Relaxed structures from a DFT study of the gas-phase abstraction TiF4 + CH3 → TiF3 + CH3F

They can include metastable forms and fragments. Learned potentials proposed many of the starting structures.

A free molecule (3 F and 1 Ti atoms, doublet), relaxed in ωB97X-D3(BJ):
4
pbc="F F F"
Ti 0.001 0.001 -0.001
F 0.388 0.894 1.488
F -1.428 0.449 -0.96
F 1.039 -1.344 -0.527

The reactants' complex (1 C, 4 F, 3 H and 1 Ti atoms, doublet), relaxed in ωB97X-D3(BJ):
9
pbc="F F F"
Ti -0.255 0.338 -1.18
F -0.607 0.807 -2.823
F 0.111 -1.373 -1.283
F -1.725 0.702 -0.298
F 1.114 1.333 -0.724
C 0.327 -0.434 1.513
H 0.179 0.568 1.923
H -0.483 -1.164 1.579
H 1.34 -0.778 1.293
